Relaxed structures from a DFT study of N on C's site at the 30° Shockley partial in C (Fd-3m)

They can include metastable forms and reference structures, such as a clean host or a free molecule. Learned potentials proposed many of the starting structures, and made any amorphous part.

The host alone in the perfect supercell (C576), relaxed in r2SCAN:
576
Lattice="13.0796 -12.3316 0 13.0796 12.3316 0 0 0 10.0687" pbc="T T T"
C 13.08 -10.79 0
C 14.533 -10.276 0
C 10.173 -8.735 0
C 14.533 -8.735 0
C 11.626 -8.221 0
C 15.986 -8.221 0
C 7.266 -6.68 0
C 11.626 -6.68 0
C 15.986 -6.68 0
C 8.72 -6.166 0
C 13.08 -6.166 0
C 17.439 -6.166 0
C 8.72 -4.624 0
C 13.08 -4.624 0
C 17.439 -4.624 0
C 5.813 -4.111 0
C 10.173 -4.111 0
C 14.533 -4.111 0
C 18.893 -4.111 0
C 5.813 -2.569 0
C 10.173 -2.569 0
C 14.533 -2.569 0
C 18.893 -2.569 0
C 23.253 -2.569 0
C 2.907 -2.055 0
C 7.266 -2.055 0
C 11.626 -2.055 0
C 15.986 -2.055 0
C 20.346 -2.055 0
C 2.907 -0.514 0
C 7.266 -0.514 0
C 11.626 -0.514 0
C 15.986 -0.514 0
C 20.346 -0.514 0
C 24.706 -0.514 0
C 0 0 0
C 4.36 0 0
C 8.72 0 0
C 13.08 0 0
C 17.439 0 0
C 21.799 0 0
C 4.36 1.541 0
C 8.72 1.541 0
C 13.08 1.541 0
C 17.439 1.541 0
C 21.799 1.541 0
C 5.813 2.055 0
C 10.173 2.055 0
C 14.533 2.055 0
C 18.893 2.055 0
C 23.253 2.055 0
C 5.813 3.597 0
C 10.173 3.597 0
C 14.533 3.597 0
C 18.893 3.597 0
C 7.266 4.111 0
C 11.626 4.111 0
C 15.986 4.111 0
C 20.346 4.11 0
C 7.266 5.652 0
C 11.626 5.652 0
C 15.986 5.652 0
C 8.72 6.166 0
C 13.08 6.166 0
C 17.439 6.166 0
C 8.72 7.707 0
C 13.08 7.707 0
C 17.439 7.707 0
C 10.173 8.221 0
C 14.533 8.221 0
C 14.533 9.762 0
C 11.626 10.276 0
C 12.353 -10.276 1.259
C 12.353 -8.735 1.259
C 16.713 -8.735 1.259
C 9.446 -8.221 1.259
C 13.806 -8.221 1.259
C 9.446 -6.68 1.259
C 13.806 -6.68 1.259
C 18.166 -6.68 1.259
C 6.54 -6.166 1.259
C 10.9 -6.166 1.259
C 15.259 -6.166 1.259
C 6.54 -4.624 1.259
C 10.9 -4.624 1.259
C 15.259 -4.624 1.259
C 19.619 -4.624 1.259
C 7.993 -4.111 1.259
C 12.353 -4.111 1.259
C 16.713 -4.11 1.259
C 21.073 -4.11 1.259
C 3.633 -2.569 1.259
C 7.993 -2.569 1.259
C 12.353 -2.569 1.259
C 16.713 -2.569 1.259
C 21.073 -2.569 1.259
C 5.087 -2.055 1.259
C 9.446 -2.055 1.259
C 13.806 -2.055 1.259
C 18.166 -2.055 1.259
C 22.526 -2.055 1.259
C 0.727 -0.514 1.259
C 5.087 -0.514 1.259
C 9.446 -0.514 1.259
C 13.806 -0.514 1.259
C 18.166 -0.514 1.259
C 22.526 -0.514 1.259
C 2.18 0 1.259
C 6.54 0 1.259
C 10.9 0 1.259
C 15.259 0 1.259
C 19.619 0 1.259
C 23.979 0 1.259
C 2.18 1.541 1.259
C 6.54 1.541 1.259
C 10.9 1.541 1.259
C 15.259 1.541 1.259
C 19.619 1.541 1.259
C 23.979 1.541 1.259
C 3.633 2.055 1.259
C 7.993 2.055 1.259
C 12.353 2.055 1.259
C 16.713 2.055 1.259
C 21.073 2.055 1.259
C 7.993 3.597 1.259
C 12.353 3.597 1.259
C 16.713 3.597 1.259
C 21.073 3.597 1.259
C 5.087 4.111 1.259
C 9.446 4.111 1.259
C 13.806 4.111 1.259
C 18.166 4.11 1.259
C 9.446 5.652 1.259
C 13.806 5.652 1.259
C 18.166 5.652 1.259
C 6.54 6.166 1.259
C 10.9 6.166 1.259
C 15.259 6.166 1.259
C 10.9 7.707 1.259
C 15.26 7.707 1.259
C 12.353 8.221 1.259
C 16.713 8.221 1.259
C 12.353 9.762 1.259
C 13.806 10.276 1.259
C 13.08 -10.79 2.517
C 14.533 -10.276 2.517
C 10.173 -8.735 2.517
C 14.533 -8.735 2.517
C 11.626 -8.221 2.517
C 15.986 -8.221 2.517
C 7.266 -6.68 2.517
C 11.626 -6.68 2.517
C 15.986 -6.68 2.517
C 8.72 -6.166 2.517
C 13.08 -6.166 2.517
C 17.439 -6.166 2.517
C 8.72 -4.624 2.517
C 13.08 -4.624 2.517
C 17.439 -4.624 2.517
C 5.813 -4.111 2.517
C 10.173 -4.111 2.517
C 14.533 -4.111 2.517
C 18.893 -4.111 2.517
C 5.813 -2.569 2.517
C 10.173 -2.569 2.517
C 14.533 -2.569 2.517
C 18.893 -2.569 2.517
C 23.253 -2.569 2.517
C 2.907 -2.055 2.517
C 7.266 -2.055 2.517
C 11.626 -2.055 2.517
C 15.986 -2.055 2.517
C 20.346 -2.055 2.517
C 2.907 -0.514 2.517
C 7.266 -0.514 2.517
C 11.626 -0.514 2.517
C 15.986 -0.514 2.517
C 20.346 -0.514 2.517
C 24.706 -0.514 2.517
C 0 0 2.517
C 4.36 0 2.517
C 8.72 0 2.517
C 13.08 0 2.517
C 17.439 0 2.517
C 21.799 0 2.517
C 4.36 1.541 2.517
C 8.72 1.541 2.517
C 13.08 1.541 2.517
C 17.439 1.541 2.517
C 21.799 1.541 2.517
C 5.813 2.055 2.517
C 10.173 2.055 2.517
C 14.533 2.055 2.517
C 18.893 2.055 2.517
C 23.253 2.055 2.517
C 5.813 3.597 2.517
C 10.173 3.597 2.517
C 14.533 3.597 2.517
C 18.893 3.597 2.517
C 7.266 4.111 2.517
C 11.626 4.111 2.517
C 15.986 4.111 2.517
C 20.346 4.11 2.517
C 7.266 5.652 2.517
C 11.626 5.652 2.517
C 15.986 5.652 2.517
C 8.72 6.166 2.517
C 13.08 6.166 2.517
C 17.439 6.166 2.517
C 8.72 7.707 2.517
C 13.08 7.707 2.517
C 17.439 7.707 2.517
C 10.173 8.221 2.517
C 14.533 8.221 2.517
C 14.533 9.762 2.517
C 11.626 10.276 2.517
C 12.353 -10.276 3.776
C 12.353 -8.735 3.776
C 16.713 -8.735 3.776
C 9.446 -8.221 3.776
C 13.806 -8.221 3.776
C 9.446 -6.68 3.776
C 13.806 -6.68 3.776
C 18.166 -6.68 3.776
C 6.54 -6.166 3.776
C 10.9 -6.166 3.776
C 15.259 -6.166 3.776
C 6.54 -4.624 3.776
C 10.9 -4.624 3.776
C 15.259 -4.624 3.776
C 19.619 -4.624 3.776
C 7.993 -4.111 3.776
C 12.353 -4.111 3.776
C 16.713 -4.11 3.776
C 21.073 -4.11 3.776
C 3.633 -2.569 3.776
C 7.993 -2.569 3.776
C 12.353 -2.569 3.776
C 16.713 -2.569 3.776
C 21.073 -2.569 3.776
C 5.087 -2.055 3.776
C 9.446 -2.055 3.776
C 13.806 -2.055 3.776
C 18.166 -2.055 3.776
C 22.526 -2.055 3.776
C 0.727 -0.514 3.776
C 5.087 -0.514 3.776
C 9.446 -0.514 3.776
C 13.806 -0.514 3.776
C 18.166 -0.514 3.776
C 22.526 -0.514 3.776
C 2.18 0 3.776
C 6.54 0 3.776
C 10.9 0 3.776
C 15.259 0 3.776
C 19.619 0 3.776
C 23.979 0 3.776
C 2.18 1.541 3.776
C 6.54 1.541 3.776
C 10.9 1.541 3.776
C 15.259 1.541 3.776
C 19.619 1.541 3.776
C 23.979 1.541 3.776
C 3.633 2.055 3.776
C 7.993 2.055 3.776
C 12.353 2.055 3.776
C 16.713 2.055 3.776
C 21.073 2.055 3.776
C 7.993 3.597 3.776
C 12.353 3.597 3.776
C 16.713 3.597 3.776
C 21.073 3.597 3.776
C 5.087 4.111 3.776
C 9.446 4.111 3.776
C 13.806 4.111 3.776
C 18.166 4.11 3.776
C 9.446 5.652 3.776
C 13.806 5.652 3.776
C 18.166 5.652 3.776
C 6.54 6.166 3.776
C 10.9 6.166 3.776
C 15.259 6.166 3.776
C 10.9 7.707 3.776
C 15.26 7.707 3.776
C 12.353 8.221 3.776
C 16.713 8.221 3.776
C 12.353 9.762 3.776
C 13.806 10.276 3.776
C 13.08 -10.79 5.034
C 14.533 -10.276 5.034
C 10.173 -8.735 5.034
C 14.533 -8.735 5.034
C 11.626 -8.221 5.034
C 15.986 -8.221 5.034
C 7.266 -6.68 5.034
C 11.626 -6.68 5.034
C 15.986 -6.68 5.034
C 8.72 -6.166 5.034
C 13.08 -6.166 5.034
C 17.439 -6.166 5.034
C 8.72 -4.624 5.034
C 13.08 -4.624 5.034
C 17.439 -4.624 5.034
C 5.813 -4.111 5.034
C 10.173 -4.111 5.034
C 14.533 -4.111 5.034
C 18.893 -4.111 5.034
C 5.813 -2.569 5.034
C 10.173 -2.569 5.034
C 14.533 -2.569 5.034
C 18.893 -2.569 5.034
C 23.253 -2.569 5.034
C 2.907 -2.055 5.034
C 7.266 -2.055 5.034
C 11.626 -2.055 5.034
C 15.986 -2.055 5.034
C 20.346 -2.055 5.034
C 2.907 -0.514 5.034
C 7.266 -0.514 5.034
C 11.626 -0.514 5.034
C 15.986 -0.514 5.034
C 20.346 -0.514 5.034
C 24.706 -0.514 5.034
C 0 0 5.034
C 4.36 0 5.034
C 8.72 0 5.034
C 13.08 0 5.034
C 17.439 0 5.034
C 21.799 0 5.034
C 4.36 1.541 5.034
C 8.72 1.541 5.034
C 13.08 1.541 5.034
C 17.439 1.541 5.034
C 21.799 1.541 5.034
C 5.813 2.055 5.034
C 10.173 2.055 5.034
C 14.533 2.055 5.034
C 18.893 2.055 5.034
C 23.253 2.055 5.034
C 5.813 3.597 5.034
C 10.173 3.597 5.034
C 14.533 3.597 5.034
C 18.893 3.597 5.034
C 7.266 4.111 5.034
C 11.626 4.111 5.034
C 15.986 4.111 5.034
C 20.346 4.11 5.034
C 7.266 5.652 5.034
C 11.626 5.652 5.034
C 15.986 5.652 5.034
C 8.72 6.166 5.034
C 13.08 6.166 5.034
C 17.439 6.166 5.034
C 8.72 7.707 5.034
C 13.08 7.707 5.034
C 17.439 7.707 5.034
C 10.173 8.221 5.034
C 14.533 8.221 5.034
C 14.533 9.762 5.034
C 11.626 10.276 5.034
C 12.353 -10.276 6.293
C 12.353 -8.735 6.293
C 16.713 -8.735 6.293
C 9.446 -8.221 6.293
C 13.806 -8.221 6.293
C 9.446 -6.68 6.293
C 13.806 -6.68 6.293
C 18.166 -6.68 6.293
C 6.54 -6.166 6.293
C 10.9 -6.166 6.293
C 15.259 -6.166 6.293
C 6.54 -4.624 6.293
C 10.9 -4.624 6.293
C 15.259 -4.624 6.293
C 19.619 -4.624 6.293
C 7.993 -4.111 6.293
C 12.353 -4.111 6.293
C 16.713 -4.11 6.293
C 21.073 -4.11 6.293
C 3.633 -2.569 6.293
C 7.993 -2.569 6.293
C 12.353 -2.569 6.293
C 16.713 -2.569 6.293
C 21.073 -2.569 6.293
C 5.087 -2.055 6.293
C 9.446 -2.055 6.293
C 13.806 -2.055 6.293
C 18.166 -2.055 6.293
C 22.526 -2.055 6.293
C 0.727 -0.514 6.293
C 5.087 -0.514 6.293
C 9.446 -0.514 6.293
C 13.806 -0.514 6.293
C 18.166 -0.514 6.293
C 22.526 -0.514 6.293
C 2.18 0 6.293
C 6.54 0 6.293
C 10.9 0 6.293
C 15.259 0 6.293
C 19.619 0 6.293
C 23.979 0 6.293
C 2.18 1.541 6.293
C 6.54 1.541 6.293
C 10.9 1.541 6.293
C 15.259 1.541 6.293
C 19.619 1.541 6.293
C 23.979 1.541 6.293
C 3.633 2.055 6.293
C 7.993 2.055 6.293
C 12.353 2.055 6.293
C 16.713 2.055 6.293
C 21.073 2.055 6.293
C 7.993 3.597 6.293
C 12.353 3.597 6.293
C 16.713 3.597 6.293
C 21.073 3.597 6.293
C 5.087 4.111 6.293
C 9.446 4.111 6.293
C 13.806 4.111 6.293
C 18.166 4.11 6.293
C 9.446 5.652 6.293
C 13.806 5.652 6.293
C 18.166 5.652 6.293
C 6.54 6.166 6.293
C 10.9 6.166 6.293
C 15.259 6.166 6.293
C 10.9 7.707 6.293
C 15.26 7.707 6.293
C 12.353 8.221 6.293
C 16.713 8.221 6.293
C 12.353 9.762 6.293
C 13.806 10.276 6.293
C 13.08 -10.79 7.551
C 14.533 -10.276 7.551
C 10.173 -8.735 7.551
C 14.533 -8.735 7.551
C 11.626 -8.221 7.551
C 15.986 -8.221 7.551
C 7.266 -6.68 7.551
C 11.626 -6.68 7.551
C 15.986 -6.68 7.551
C 8.72 -6.166 7.551
C 13.08 -6.166 7.551
C 17.439 -6.166 7.551
C 8.72 -4.624 7.551
C 13.08 -4.624 7.551
C 17.439 -4.624 7.551
C 5.813 -4.111 7.551
C 10.173 -4.111 7.551
C 14.533 -4.111 7.551
C 18.893 -4.111 7.551
C 5.813 -2.569 7.551
C 10.173 -2.569 7.551
C 14.533 -2.569 7.551
C 18.893 -2.569 7.551
C 23.253 -2.569 7.551
C 2.907 -2.055 7.551
C 7.266 -2.055 7.551
C 11.626 -2.055 7.551
C 15.986 -2.055 7.551
C 20.346 -2.055 7.551
C 2.907 -0.514 7.551
C 7.266 -0.514 7.551
C 11.626 -0.514 7.551
C 15.986 -0.514 7.551
C 20.346 -0.514 7.551
C 24.706 -0.514 7.551
C 0 0 7.551
C 4.36 0 7.551
C 8.72 0 7.551
C 13.08 0 7.551
C 17.439 0 7.551
C 21.799 0 7.551
C 4.36 1.541 7.551
C 8.72 1.541 7.551
C 13.08 1.541 7.551
C 17.439 1.541 7.551
C 21.799 1.541 7.551
C 5.813 2.055 7.551
C 10.173 2.055 7.551
C 14.533 2.055 7.551
C 18.893 2.055 7.551
C 23.253 2.055 7.551
C 5.813 3.597 7.551
C 10.173 3.597 7.551
C 14.533 3.597 7.551
C 18.893 3.597 7.551
C 7.266 4.111 7.551
C 11.626 4.111 7.551
C 15.986 4.111 7.551
C 20.346 4.11 7.551
C 7.266 5.652 7.551
C 11.626 5.652 7.551
C 15.986 5.652 7.551
C 8.72 6.166 7.551
C 13.08 6.166 7.551
C 17.439 6.166 7.551
C 8.72 7.707 7.551
C 13.08 7.707 7.551
C 17.439 7.707 7.551
C 10.173 8.221 7.551
C 14.533 8.221 7.551
C 14.533 9.762 7.551
C 11.626 10.276 7.551
C 12.353 -10.276 8.81
C 12.353 -8.735 8.81
C 16.713 -8.735 8.81
C 9.446 -8.221 8.81
C 13.806 -8.221 8.81
C 9.446 -6.68 8.81
C 13.806 -6.68 8.81
C 18.166 -6.68 8.81
C 6.54 -6.166 8.81
C 10.9 -6.166 8.81
C 15.259 -6.166 8.81
C 6.54 -4.624 8.81
C 10.9 -4.624 8.81
C 15.259 -4.624 8.81
C 19.619 -4.624 8.81
C 7.993 -4.111 8.81
C 12.353 -4.111 8.81
C 16.713 -4.11 8.81
C 21.073 -4.11 8.81
C 3.633 -2.569 8.81
C 7.993 -2.569 8.81
C 12.353 -2.569 8.81
C 16.713 -2.569 8.81
C 21.073 -2.569 8.81
C 5.087 -2.055 8.81
C 9.446 -2.055 8.81
C 13.806 -2.055 8.81
C 18.166 -2.055 8.81
C 22.526 -2.055 8.81
C 0.727 -0.514 8.81
C 5.087 -0.514 8.81
C 9.446 -0.514 8.81
C 13.806 -0.514 8.81
C 18.166 -0.514 8.81
C 22.526 -0.514 8.81
C 2.18 0 8.81
C 6.54 0 8.81
C 10.9 0 8.81
C 15.259 0 8.81
C 19.619 0 8.81
C 23.979 0 8.81
C 2.18 1.541 8.81
C 6.54 1.541 8.81
C 10.9 1.541 8.81
C 15.259 1.541 8.81
C 19.619 1.541 8.81
C 23.979 1.541 8.81
C 3.633 2.055 8.81
C 7.993 2.055 8.81
C 12.353 2.055 8.81
C 16.713 2.055 8.81
C 21.073 2.055 8.81
C 7.993 3.597 8.81
C 12.353 3.597 8.81
C 16.713 3.597 8.81
C 21.073 3.597 8.81
C 5.087 4.111 8.81
C 9.446 4.111 8.81
C 13.806 4.111 8.81
C 18.166 4.11 8.81
C 9.446 5.652 8.81
C 13.806 5.652 8.81
C 18.166 5.652 8.81
C 6.54 6.166 8.81
C 10.9 6.166 8.81
C 15.259 6.166 8.81
C 10.9 7.707 8.81
C 15.26 7.707 8.81
C 12.353 8.221 8.81
C 16.713 8.221 8.81
C 12.353 9.762 8.81
C 13.806 10.276 8.81
